Relaxed structures from a DFT study of an O vacancy holding one H in amorphous In-Ga-Zn oxide (In:Ga:Zn = 4:1:1)

They can include metastable forms and reference structures, such as a clean host or a free molecule. Learned potentials proposed many of the starting structures, and made any amorphous part.

A periodic cell (Ga12HIn48O101Zn12, charge -1), relaxed in HSE06:
174
Lattice="13.1759 0 0 0 13.1759 0 0 0 13.1759" pbc="T T T"
In 10.735 12.564 0.162
O 2.616 1.482 0.349
O 1.607 6.757 0.315
O 0.909 9.517 0.28
O 3.989 11.351 0.256
In 7.667 7.192 0.445
O 6.305 8.869 0.449
O 9.229 5.798 0.591
O 5.125 0.747 0.739
O 11.8 1.2 0.791
O 8.995 8.873 0.924
O 11.85 10.999 0.944
O 12.128 4.912 1.019
O 6.581 11.536 1.038
O 1.223 12.51 0.959
O 7.997 1.286 1.159
O 12.263 7.504 1.226
In 10.974 9.086 1.168
O 0.955 3.095 1.314
O 4.319 3.346 1.442
O 3.379 9.067 1.443
Ga 0.472 10.928 1.406
O 9.227 11.895 1.364
In 3.248 12.905 1.514
In 5.123 10.146 1.797
In 6.057 2.256 1.931
Ga 2.659 2.705 2.009
O 3.76 6.22 1.987
In 2.217 7.641 2.205
Zn 7.427 12.774 2.19
In 12.255 3.091 2.254
O 7.389 6.6 2.413
Ga 12.35 6.143 2.542
Zn 9.064 2.132 2.564
In 8.908 5.187 2.577
O 7.562 3.463 2.744
O 10.29 3.56 2.859
O 3.043 1.155 3.121
O 4.014 11.649 3.128
O 0.925 10.491 3.155
O 0.783 6.814 3.307
O 10.867 9.629 3.269
In 9.846 11.452 3.276
O 10.635 6.391 3.391
O 6.315 0.749 3.505
In 4.556 5.074 3.517
O 5.913 9.375 3.522
O 2.55 3.78 3.567
O 9.522 0.624 3.693
Ga 6.817 7.762 3.669
O 12.657 4.628 3.784
O 12.472 1.805 3.853
O 7.949 11.614 3.989
Zn 2.678 10.618 4.187
O 11.495 12.05 4.385
Ga 11.194 0.67 4.487
In 10.177 8.066 4.534
Zn 10.714 4.596 4.624
In 1.379 5.307 4.631
O 5.596 6.755 4.554
O 8.212 8.611 4.587
In 12.61 10.292 4.563
In 4.633 13.043 4.629
In 6.839 3.744 4.761
In 2.43 2.167 4.91
O 8.704 4.964 4.87
O 2.656 8.809 4.948
In 7.857 0.31 5.118
O 3.372 5.702 5.247
In 6.906 10.275 5.213
O 12.134 8.393 5.324
Zn 4.3 7.889 5.393
O 0.978 0.972 5.802
O 4.179 1.593 5.832
In 12.775 2.635 5.825
O 3.159 11.766 5.836
O 7.637 2.189 5.922
O 6.19 12.307 5.93
O 11.023 1.615 6.074
O 1.335 3.683 6.067
H 7.12 7.157 6.301
O 5.327 9.46 6.339
O 11.662 4.478 6.373
O 0.422 10.642 6.409
O 0.951 6.449 6.451
O 10.003 7.226 6.586
In 1.498 8.568 6.633
O 9.131 12.755 6.617
In 4.645 5.189 6.799
In 8.305 5.814 6.774
In 12.135 6.937 6.809
O 6.577 4.491 6.916
In 1.57 12.611 6.965
Zn 3.998 10.562 7.249
O 7.926 9.733 7.326
O 10.408 10.078 7.261
O 4.55 7.108 7.462
Zn 1.556 4.848 7.643
Ga 4.047 1.93 7.664
In 6.369 8.187 7.699
In 10.41 0.84 7.85
Ga 9.391 8.575 7.766
Zn 12.208 10.142 7.784
Ga 9.033 11.331 7.764
Zn 6.104 12.748 7.828
In 7.481 2.808 7.915
O 3.675 3.739 7.921
O 9.205 4.367 8.039
Ga 11.06 4.455 8.111
O 0.005 8.442 8.192
O 2.743 9.208 8.248
O 2.804 0.786 8.319
O 5.783 1.482 8.319
O 12.409 0.943 8.562
O 11.882 6.011 8.636
O 8.073 7.125 8.565
O 4.664 11.694 8.708
O 1.192 11.862 8.846
O 7.59 11.923 8.962
O 10.299 12.194 9.021
O 8.916 1.626 9.069
O 2.102 6.234 9.137
O 1.213 3.808 9.291
In 3.734 7.574 9.402
O 11.276 3.28 9.479
O 5.577 8.812 9.541
O 9.983 8.482 9.554
In 1.253 9.886 9.675
Zn 6.101 10.76 9.665
In 0.201 6.747 9.831
In 13.167 2.368 9.949
O 12.347 10.556 9.925
In 3.008 12.636 9.934
O 7.236 3.558 9.977
In 3.078 4.402 10.038
In 12.487 12.608 9.968
O 4.678 5.777 10.068
In 9.314 3.642 10.218
Ga 8.886 7.116 10.231
Zn 5.849 1.575 10.283
In 8.907 12.921 10.421
O 4.567 3.066 10.767
O 9.728 5.641 10.897
In 10.739 9.771 10.929
O 2.589 10.848 10.934
O 0.765 0.565 11.014
O 0.884 8.312 10.993
O 4.473 0.374 11.14
In 6.019 4.649 11.236
O 10.915 0.276 11.444
O 7.298 0.609 11.485
O 7.889 7.864 11.555
In 5.862 8.449 11.617
O 6.438 10.685 11.557
O 3.782 8.07 11.698
O 12.799 6.064 11.761
O 9.467 11.166 11.81
O 12.927 2.926 11.991
O 9.396 2.773 12.109
O 2.727 4.574 12.182
Zn 11.161 2.15 12.332
O 11.375 8.366 12.272
In 5.589 12.395 12.495
Ga 7.832 1.994 12.648
O 5.848 6.221 12.606
In 4.268 2.309 12.654
In 10.913 6.075 12.679
Ga 0.193 7.872 12.737
In 2.831 9.76 12.66
O 6.393 3.112 12.793
In 0.749 4.663 12.97
In 3.732 6.269 13.05
In 0.634 1.138 13.075
In 7.966 10.378 13.174

A periodic cell (Ga12HIn48O101Zn12, charge +1), relaxed in r2SCAN:
174
Lattice="13.1759 0 0 0 13.1759 0 0 0 13.1759" pbc="T T T"
O 1.611 6.634 0.249
In 10.725 12.519 0.166
O 2.636 1.503 0.332
O 4.041 11.4 0.252
O 0.944 9.361 0.409
In 7.415 6.988 0.499
O 6.235 8.82 0.526
O 5.129 0.779 0.745
O 9.115 5.806 0.668
O 11.793 1.169 0.82
O 11.867 10.917 0.839
O 1.256 12.444 0.867
O 12.07 4.862 1.01
O 6.64 11.519 1
O 12.156 7.457 1.079
O 7.962 1.303 1.201
In 10.853 9.08 1.157
O 0.884 3.026 1.279
Ga 0.464 10.889 1.39
O 9.264 11.85 1.417
O 4.325 3.385 1.538
O 8.761 8.886 1.5
In 3.262 12.917 1.51
O 3.91 6.402 1.646
O 3.295 9.315 1.633
In 5.144 10.204 1.839
Ga 2.592 2.674 1.95
In 6.029 2.179 2.026
In 2.26 7.676 2.059
Zn 7.495 12.72 2.19
In 12.207 3.051 2.257
Zn 9.065 2.142 2.544
Ga 12.358 6.126 2.469
O 7.269 6.642 2.604
In 8.88 5.243 2.663
O 7.493 3.498 2.813
O 10.25 3.576 2.91
In 4.327 5.013 3.04
Ga 7.608 8.415 2.991
O 3.009 1.201 3.09
O 4.073 11.693 3.146
O 0.789 6.859 3.153
O 0.943 10.629 3.154
O 10.671 6.438 3.345
O 11.02 9.665 3.259
In 9.904 11.467 3.336
O 2.479 3.879 3.456
O 6.112 9.354 3.477
O 6.358 0.704 3.576
O 9.526 0.65 3.713
O 12.673 4.668 3.764
O 12.494 1.833 3.89
O 7.971 11.544 3.997
Zn 2.698 10.646 4.114
Ga 11.183 0.742 4.549
O 11.512 12.119 4.463
O 5.212 3.964 4.562
Zn 10.814 4.624 4.624
In 1.416 5.438 4.553
In 10.418 8.1 4.559
O 8.447 8.668 4.61
In 12.679 10.399 4.585
In 4.67 12.98 4.721
O 3.588 6.111 4.81
In 2.523 2.233 4.877
In 7.203 3.573 4.887
O 8.817 5.008 4.913
O 2.604 8.896 4.928
In 7.894 0.197 5.148
In 6.938 10.191 5.293
O 12.343 8.424 5.385
Zn 4.128 7.874 5.519
In 12.863 2.691 5.846
O 1.067 1.066 5.854
O 4.186 1.519 5.872
O 3.184 11.732 5.864
O 1.456 3.799 5.967
O 6.226 12.199 5.997
O 11.057 1.724 6.123
O 7.86 2.044 6.055
O 5.325 9.25 6.327
O 11.725 4.559 6.401
In 4.647 4.951 6.393
O 1.068 6.482 6.403
O 0.424 10.733 6.453
O 10.088 7.239 6.582
In 1.408 8.673 6.581
O 9.233 12.718 6.616
In 8.257 5.947 6.714
In 12.224 6.876 6.831
O 6.665 4.441 6.871
In 1.591 12.641 7.002
Zn 4.023 10.498 7.241
O 4.583 6.833 7.348
O 7.932 9.742 7.279
O 10.464 10.123 7.256
Zn 1.608 4.873 7.604
Ga 9.446 8.653 7.605
Ga 4.035 1.902 7.69
In 6.449 7.916 7.652
O 3.701 3.746 7.828
Zn 12.25 10.201 7.837
Ga 9.023 11.347 7.798
In 10.448 0.828 7.864
Zn 6.057 12.708 7.88
In 7.502 2.762 7.969
O 9.147 4.533 8.115
Ga 11.01 4.497 8.113
O 0.009 8.445 8.214
O 2.763 9.15 8.217
O 5.778 1.443 8.31
O 2.772 0.798 8.384
O 12.438 0.827 8.558
O 11.812 6.05 8.68
O 4.625 11.629 8.72
O 1.156 11.801 8.868
O 7.564 11.892 8.979
O 8.956 1.581 9.113
O 2.038 6.19 9.106
O 10.273 12.127 9.082
O 1.168 3.738 9.169
H 7.649 5.493 9.186
In 3.727 7.492 9.251
O 11.256 3.225 9.391
O 9.546 8.374 9.449
O 5.622 8.67 9.453
Zn 6.073 10.663 9.614
O 7.275 6.195 9.743
In 1.263 9.83 9.693
In 13.152 2.296 9.9
In 0.163 6.726 9.853
O 12.268 10.451 9.942
O 7.256 3.388 10.003
In 2.997 4.287 9.996
In 12.477 12.52 10.017
In 2.918 12.664 10.026
Zn 5.864 1.563 10.274
In 9.356 3.588 10.27
O 4.362 5.829 10.416
Ga 8.762 7.057 10.527
In 8.881 12.909 10.453
O 4.595 3.08 10.665
In 10.534 9.714 10.793
O 0.829 0.509 10.995
O 9.747 5.596 11.006
O 0.774 8.307 11.036
O 2.502 10.862 10.994
In 6.062 4.698 11.083
O 4.464 0.406 11.155
O 10.928 0.237 11.452
O 7.271 0.59 11.533
O 6.356 10.609 11.524
In 5.812 8.454 11.606
O 3.729 8.177 11.716
O 12.743 6.068 11.783
O 7.953 8.087 11.819
O 9.378 11.122 11.846
O 12.881 2.863 11.936
O 9.381 2.739 12.169
O 2.658 4.35 12.174
O 10.853 8.349 12.287
Zn 11.138 2.101 12.366
O 5.861 6.236 12.502
In 5.638 12.412 12.473
In 4.281 2.353 12.602
Ga 7.773 2.016 12.678
In 3.659 6.22 12.691
In 2.837 9.835 12.733
O 6.355 3.171 12.764
In 10.851 6.097 12.764
Ga 0.246 7.77 12.762
In 0.677 4.576 12.923
In 0.635 1.096 13.058
In 7.915 10.203 13.135

A periodic cell (Ga12HIn48O101Zn12, charge +1), relaxed in HSE06:
174
Lattice="13.1759 0 0 0 13.1759 0 0 0 13.1759" pbc="T T T"
In 10.742 12.54 0.196
O 2.636 1.518 0.319
O 1.616 6.669 0.255
O 4.04 11.396 0.265
O 0.955 9.419 0.362
In 7.389 6.959 0.487
O 6.233 8.796 0.518
O 5.128 0.762 0.747
O 9.124 5.837 0.669
O 11.798 1.187 0.825
O 11.868 10.931 0.849
O 1.252 12.473 0.888
O 12.084 4.904 1.016
O 6.659 11.496 0.977
O 12.174 7.505 1.088
O 7.946 1.325 1.204
In 10.855 9.104 1.159
O 0.883 3.04 1.276
Ga 0.47 10.908 1.386
O 8.775 8.938 1.486
O 9.293 11.915 1.45
In 3.254 12.918 1.507
O 4.338 3.351 1.565
O 3.906 6.349 1.649
O 3.311 9.284 1.623
In 5.145 10.202 1.828
Ga 2.588 2.666 1.945
In 6.039 2.162 2.039
In 2.296 7.644 2.058
Zn 7.511 12.711 2.17
In 12.224 3.094 2.276
Ga 12.371 6.165 2.47
Zn 9.065 2.154 2.556
O 7.304 6.666 2.584
In 8.895 5.259 2.656
O 7.498 3.502 2.819
O 10.257 3.6 2.891
Ga 7.63 8.441 2.96
O 2.956 1.188 3.075
In 4.303 4.977 3.056
O 4.067 11.696 3.141
O 0.821 6.857 3.155
O 0.933 10.631 3.153
O 10.679 6.462 3.346
O 11.016 9.678 3.269
In 9.912 11.474 3.345
O 2.47 3.855 3.468
O 6.142 9.384 3.451
O 6.354 0.683 3.566
O 9.523 0.678 3.738
O 12.675 4.703 3.756
O 12.474 1.877 3.914
O 7.996 11.548 4.017
Zn 2.687 10.649 4.115
O 11.516 12.131 4.455
Ga 11.183 0.752 4.555
O 5.247 3.997 4.569
Zn 10.822 4.642 4.62
In 1.408 5.428 4.562
In 10.416 8.111 4.561
O 8.456 8.675 4.589
In 12.675 10.411 4.581
In 4.678 12.963 4.718
O 3.57 6.082 4.813
In 2.478 2.199 4.865
In 7.225 3.593 4.886
O 8.819 5.028 4.912
O 2.614 8.912 4.974
In 7.895 0.199 5.145
In 6.957 10.184 5.282
O 12.327 8.444 5.393
Zn 4.118 7.847 5.519
O 4.157 1.505 5.836
O 1.05 1.052 5.876
In 12.85 2.676 5.884
O 3.187 11.728 5.864
O 7.828 2.045 6.043
O 1.431 3.782 5.962
O 6.227 12.19 5.982
O 11.068 1.693 6.148
O 5.352 9.225 6.305
O 11.715 4.544 6.408
In 4.661 4.933 6.393
O 1.047 6.483 6.4
O 0.42 10.739 6.446
O 10.092 7.253 6.59
In 1.396 8.676 6.59
O 9.207 12.725 6.635
In 8.264 5.948 6.722
In 12.221 6.897 6.835
O 6.681 4.441 6.872
In 1.602 12.626 7
Zn 4.032 10.462 7.204
O 4.592 6.816 7.327
O 7.937 9.74 7.277
O 10.458 10.129 7.291
Zn 1.586 4.851 7.608
In 6.452 7.903 7.636
Ga 9.445 8.656 7.621
Ga 4.045 1.89 7.657
O 3.711 3.727 7.806
Zn 12.251 10.215 7.839
Ga 9.022 11.349 7.808
In 10.433 0.819 7.88
Zn 6.085 12.696 7.872
In 7.502 2.758 7.96
Ga 11.008 4.513 8.121
O 9.15 4.552 8.122
O 0.009 8.46 8.212
O 2.759 9.126 8.221
O 5.782 1.434 8.297
O 2.826 0.743 8.358
O 12.401 0.844 8.603
O 11.848 6.051 8.671
O 4.658 11.584 8.691
O 1.177 11.805 8.874
O 7.568 11.879 8.993
O 8.949 1.596 9.105
O 2.019 6.172 9.11
O 10.261 12.142 9.092
O 1.195 3.677 9.162
H 7.651 5.48 9.194
In 3.726 7.455 9.211
O 11.245 3.261 9.412
O 5.62 8.631 9.441
O 9.547 8.376 9.465
Zn 6.105 10.622 9.604
In 1.267 9.842 9.697
O 7.282 6.176 9.755
In 13.118 2.314 9.935
In 0.166 6.745 9.862
In 3.046 12.576 9.944
O 7.244 3.393 9.986
In 2.982 4.276 10.007
O 12.264 10.475 9.953
In 12.469 12.534 10.037
Zn 5.869 1.569 10.266
In 9.342 3.6 10.27
O 4.358 5.812 10.38
Ga 8.758 7.052 10.528
In 8.884 12.901 10.471
O 4.564 3.065 10.688
In 10.543 9.715 10.801
O 0.719 0.542 11.04
O 9.753 5.604 11.014
O 0.759 8.328 11.026
O 2.551 10.842 10.972
O 4.496 0.366 11.137
In 6.037 4.682 11.065
O 10.872 0.226 11.485
O 7.28 0.581 11.537
O 6.323 10.578 11.521
In 5.797 8.426 11.596
O 3.733 8.159 11.739
O 12.745 6.106 11.792
O 7.925 8.062 11.818
O 9.355 11.086 11.84
O 12.853 2.91 11.953
O 9.364 2.747 12.157
O 2.62 4.407 12.158
O 10.838 8.362 12.299
Zn 11.123 2.106 12.376
O 5.843 6.208 12.492
In 5.643 12.393 12.478
In 4.306 2.31 12.61
Ga 7.769 2.013 12.673
O 6.342 3.155 12.735
In 3.65 6.217 12.695
In 2.856 9.831 12.727
In 10.854 6.129 12.763
Ga 0.261 7.801 12.769
In 0.659 4.598 12.922
In 0.625 1.121 13.074
In 7.893 10.159 13.093

A periodic cell (Ga12HIn48O101Zn12, charge +1), relaxed in r2SCAN:
174
Lattice="13.1759 0 0 0 13.1759 0 0 0 13.1759" pbc="T T T"
In 10.744 12.562 0.133
O 1.554 6.709 0.228
O 3.991 11.397 0.206
O 2.638 1.495 0.361
O 0.866 9.425 0.351
O 6.27 8.897 0.471
O 9.12 5.809 0.601
In 7.554 7.203 0.574
O 5.119 0.789 0.759
O 11.802 1.197 0.776
O 1.242 12.472 0.931
O 12.06 4.846 0.972
O 8.941 8.86 0.976
O 11.825 11.003 1.003
O 6.582 11.559 1.044
O 12.161 7.417 1.13
In 10.943 9.072 1.138
O 7.977 1.305 1.181
O 0.918 3.065 1.277
O 9.201 11.919 1.331
Ga 0.457 10.911 1.42
O 3.296 9.227 1.496
In 3.264 12.905 1.524
O 4.315 3.406 1.564
In 5.107 10.192 1.716
O 3.781 6.416 1.81
In 6.044 2.216 1.998
Ga 2.595 2.661 1.986
In 2.111 7.731 2.071
In 12.209 3.033 2.198
Zn 7.452 12.769 2.198
Zn 9.081 2.104 2.539
Ga 12.316 6.099 2.478
In 8.883 5.181 2.579
O 7.245 6.526 2.588
O 7.518 3.452 2.841
O 10.256 3.542 2.87
O 3.076 1.182 3.123
In 4.292 5.002 3.146
O 4.047 11.626 3.133
O 0.728 6.848 3.213
O 0.911 10.463 3.162
In 9.893 11.471 3.22
O 10.612 6.366 3.341
O 10.825 9.591 3.262
O 2.462 3.836 3.49
O 6.368 0.705 3.562
O 5.804 9.296 3.565
O 9.525 0.601 3.695
O 12.662 4.614 3.749
O 12.479 1.778 3.812
H 4.945 9.3 4.018
O 7.978 11.497 3.976
Ga 6.625 7.388 4.093
Zn 2.624 10.654 4.17
O 11.519 12.048 4.374
Ga 11.207 0.667 4.507
In 10.124 8.023 4.5
O 5.21 3.924 4.634
Zn 10.803 4.588 4.595
In 1.378 5.403 4.58
In 12.569 10.253 4.559
In 4.667 12.977 4.675
O 8.09 8.391 4.791
In 2.592 2.25 4.92
In 7.211 3.569 4.906
O 8.832 4.974 4.917
O 2.746 8.847 4.921
O 3.474 5.974 4.964
In 7.907 0.202 5.139
O 12.109 8.332 5.29
In 7.02 10.22 5.312
Zn 4.251 7.734 5.504
In 12.868 2.664 5.738
O 1.08 1.045 5.762
O 3.158 11.752 5.835
O 4.222 1.476 5.908
O 1.448 3.766 6.006
O 6.241 12.221 5.968
O 11.081 1.661 6.07
O 7.813 2.031 6.1
O 5.314 9.398 6.305
O 11.762 4.499 6.366
O 1.03 6.483 6.41
O 0.423 10.62 6.38
In 4.733 4.998 6.464
O 10.008 7.193 6.58
In 1.495 8.623 6.567
O 9.234 12.702 6.604
In 12.176 6.891 6.782
O 6.758 4.504 6.914
In 8.502 5.697 6.866
In 1.577 12.673 6.962
O 10.419 10.075 7.218
Zn 3.997 10.572 7.246
O 7.913 9.704 7.333
O 4.701 6.914 7.396
Zn 1.639 4.869 7.608
Ga 4.056 1.912 7.709
In 6.327 8.225 7.745
Ga 9.418 8.58 7.7
In 10.455 0.848 7.839
O 3.766 3.758 7.845
Zn 12.221 10.135 7.77
Ga 9.07 11.333 7.801
Zn 6.106 12.742 7.841
In 7.506 2.777 8.034
O 9.348 4.252 8.081
Ga 11.208 4.368 8.126
O 0.023 8.425 8.166
O 2.796 9.163 8.193
O 2.743 0.861 8.387
O 5.798 1.464 8.357
O 7.984 7.082 8.417
O 12.483 0.877 8.505
O 11.873 6.002 8.627
O 4.636 11.721 8.703
O 1.196 11.822 8.797
O 7.601 11.913 8.962
O 10.326 12.167 9.04
O 8.976 1.594 9.138
O 2.12 6.209 9.098
O 1.265 3.788 9.225
In 3.739 7.538 9.344
O 11.382 3.217 9.517
O 9.883 8.463 9.5
O 5.521 8.838 9.544
In 1.272 9.842 9.622
Zn 6.044 10.808 9.69
In 0.207 6.725 9.808
In 0.113 2.287 9.89
O 12.348 10.498 9.873
In 12.501 12.558 9.945
O 7.316 3.617 10.015
In 3.126 4.37 9.997
In 2.892 12.696 10.011
In 9.406 3.636 10.248
Ga 8.796 7.112 10.197
Zn 5.822 1.525 10.306
O 4.621 5.837 10.261
In 8.917 12.934 10.429
O 4.651 3.086 10.735
O 9.683 5.666 10.874
In 10.693 9.774 10.856
O 2.533 10.851 10.925
O 0.886 0.482 10.977
O 0.894 8.291 10.977
O 4.426 0.411 11.174
In 6.091 4.681 11.284
O 10.989 0.273 11.413
O 7.279 0.628 11.505
O 7.852 7.877 11.542
In 5.835 8.462 11.625
O 6.436 10.696 11.558
O 12.734 6.038 11.721
O 3.748 8.129 11.699
O 9.471 11.188 11.804
O 12.989 2.851 11.935
O 9.425 2.766 12.151
O 2.738 4.452 12.18
O 11.332 8.393 12.227
Zn 11.204 2.143 12.282
In 5.609 12.442 12.488
In 4.262 2.374 12.644
Ga 7.827 2.025 12.665
In 10.841 6.092 12.688
O 5.86 6.247 12.659
Ga 0.132 7.835 12.671
In 2.774 9.803 12.659
O 6.385 3.146 12.853
In 0.712 4.627 12.917
In 3.68 6.28 12.868
In 0.653 1.104 13.051
In 7.972 10.382 13.161

A periodic cell (Ga12HIn48O101Zn12, charge +1), relaxed in HSE06:
174
Lattice="13.1759 0 0 0 13.1759 0 0 0 13.1759" pbc="T T T"
In 10.756 12.556 0.149
O 1.555 6.729 0.219
O 3.987 11.39 0.223
O 0.883 9.455 0.32
O 2.638 1.5 0.353
O 6.269 8.887 0.464
O 9.142 5.831 0.594
In 7.558 7.201 0.559
O 5.12 0.775 0.768
O 11.812 1.189 0.78
O 8.949 8.864 0.922
O 1.24 12.485 0.934
O 12.078 4.873 0.971
O 11.835 10.992 0.981
O 6.589 11.545 1.038
O 12.172 7.451 1.135
In 10.937 9.081 1.133
O 7.968 1.315 1.183
O 0.918 3.07 1.272
O 9.218 11.925 1.34
Ga 0.464 10.915 1.409
O 3.309 9.201 1.49
In 3.253 12.904 1.527
O 4.324 3.376 1.588
In 5.108 10.184 1.712
O 3.772 6.364 1.8
In 6.056 2.207 2.008
Ga 2.591 2.653 1.982
In 2.138 7.697 2.053
In 12.228 3.064 2.214
Zn 7.454 12.765 2.192
Zn 9.082 2.111 2.548
Ga 12.327 6.126 2.474
In 8.901 5.19 2.563
O 7.294 6.552 2.578
O 7.527 3.455 2.845
O 10.263 3.558 2.846
O 3.024 1.171 3.111
O 4.039 11.637 3.133
In 4.266 4.978 3.162
O 0.757 6.843 3.206
O 0.903 10.479 3.157
In 9.882 11.466 3.227
O 10.616 6.381 3.336
O 10.807 9.595 3.251
O 2.454 3.816 3.498
O 6.363 0.697 3.558
O 5.819 9.337 3.561
O 9.52 0.611 3.708
O 12.663 4.645 3.735
O 12.457 1.814 3.837
H 4.975 9.331 4.03
O 7.99 11.505 3.999
Ga 6.638 7.396 4.081
Zn 2.623 10.645 4.17
O 11.515 12.045 4.349
Ga 11.208 0.662 4.503
In 10.12 8.026 4.491
In 12.569 10.257 4.544
O 5.248 3.962 4.635
Zn 10.815 4.602 4.588
In 1.366 5.393 4.586
In 4.674 12.966 4.677
O 8.103 8.405 4.786
In 2.541 2.218 4.906
In 7.233 3.592 4.905
O 8.84 4.989 4.921
O 3.455 5.942 4.975
O 2.771 8.855 4.962
In 7.904 0.211 5.145
O 12.078 8.355 5.282
In 7.035 10.221 5.319
Zn 4.275 7.707 5.477
O 1.061 1.024 5.786
In 12.85 2.636 5.784
O 3.17 11.746 5.838
O 4.187 1.471 5.875
O 1.42 3.748 5.997
O 6.241 12.229 5.963
O 11.095 1.598 6.092
O 7.796 2.043 6.093
O 5.345 9.398 6.312
O 11.749 4.451 6.371
O 1.008 6.493 6.399
O 0.43 10.607 6.357
In 4.749 4.994 6.461
O 10.014 7.201 6.588
In 1.51 8.625 6.578
O 9.201 12.701 6.622
In 12.18 6.942 6.788
O 6.775 4.512 6.914
In 8.514 5.701 6.867
In 1.614 12.66 6.962
Zn 4.011 10.552 7.243
O 7.918 9.703 7.335
O 10.417 10.082 7.255
O 4.717 6.906 7.389
Zn 1.626 4.851 7.605
Ga 4.064 1.911 7.68
In 6.331 8.222 7.744
Ga 9.419 8.584 7.71
O 3.78 3.75 7.826
Zn 12.233 10.158 7.761
Ga 9.062 11.332 7.816
Zn 6.11 12.733 7.848
In 10.432 0.833 7.852
In 7.508 2.786 8.032
O 9.348 4.272 8.09
Ga 11.203 4.388 8.13
O 0.027 8.444 8.157
O 2.791 9.147 8.213
O 5.801 1.469 8.347
O 2.788 0.821 8.366
O 7.989 7.091 8.405
O 12.435 0.907 8.564
O 11.914 6.008 8.602
O 4.647 11.7 8.703
O 1.191 11.826 8.789
O 7.599 11.904 8.978
O 8.969 1.605 9.134
O 2.106 6.193 9.099
O 10.31 12.178 9.051
O 1.296 3.733 9.212
In 3.743 7.507 9.319
O 11.375 3.275 9.547
O 9.865 8.477 9.516
O 5.519 8.808 9.543
In 1.273 9.856 9.63
Zn 6.048 10.787 9.694
In 0.212 6.736 9.812
In 0.079 2.312 9.919
O 12.348 10.524 9.884
O 7.312 3.644 10.006
In 3.115 4.356 10.004
In 12.5 12.574 9.963
In 2.904 12.685 10
O 4.604 5.816 10.25
Ga 8.791 7.114 10.194
Zn 5.805 1.514 10.298
In 9.396 3.654 10.254
In 8.914 12.931 10.437
O 4.628 3.074 10.76
O 9.692 5.681 10.871
In 10.704 9.776 10.858
O 2.53 10.859 10.929
O 0.867 0.495 10.984
O 0.877 8.303 10.962
O 4.43 0.386 11.175
In 6.067 4.666 11.28
O 10.969 0.253 11.437
O 7.28 0.621 11.504
O 7.818 7.843 11.531
In 5.824 8.448 11.626
O 6.415 10.686 11.568
O 12.739 6.05 11.718
O 3.75 8.123 11.707
O 9.462 11.169 11.796
O 12.976 2.857 11.953
O 9.411 2.759 12.137
O 2.709 4.489 12.166
O 11.342 8.4 12.224
Zn 11.189 2.13 12.301
In 5.6 12.428 12.498
Ga 7.821 2.017 12.661
In 4.283 2.34 12.66
In 10.853 6.112 12.678
O 5.847 6.225 12.651
Ga 0.137 7.858 12.671
In 2.789 9.801 12.655
O 6.376 3.13 12.839
In 0.704 4.638 12.916
In 3.677 6.276 12.859
In 0.654 1.112 13.053
In 7.963 10.378 13.144
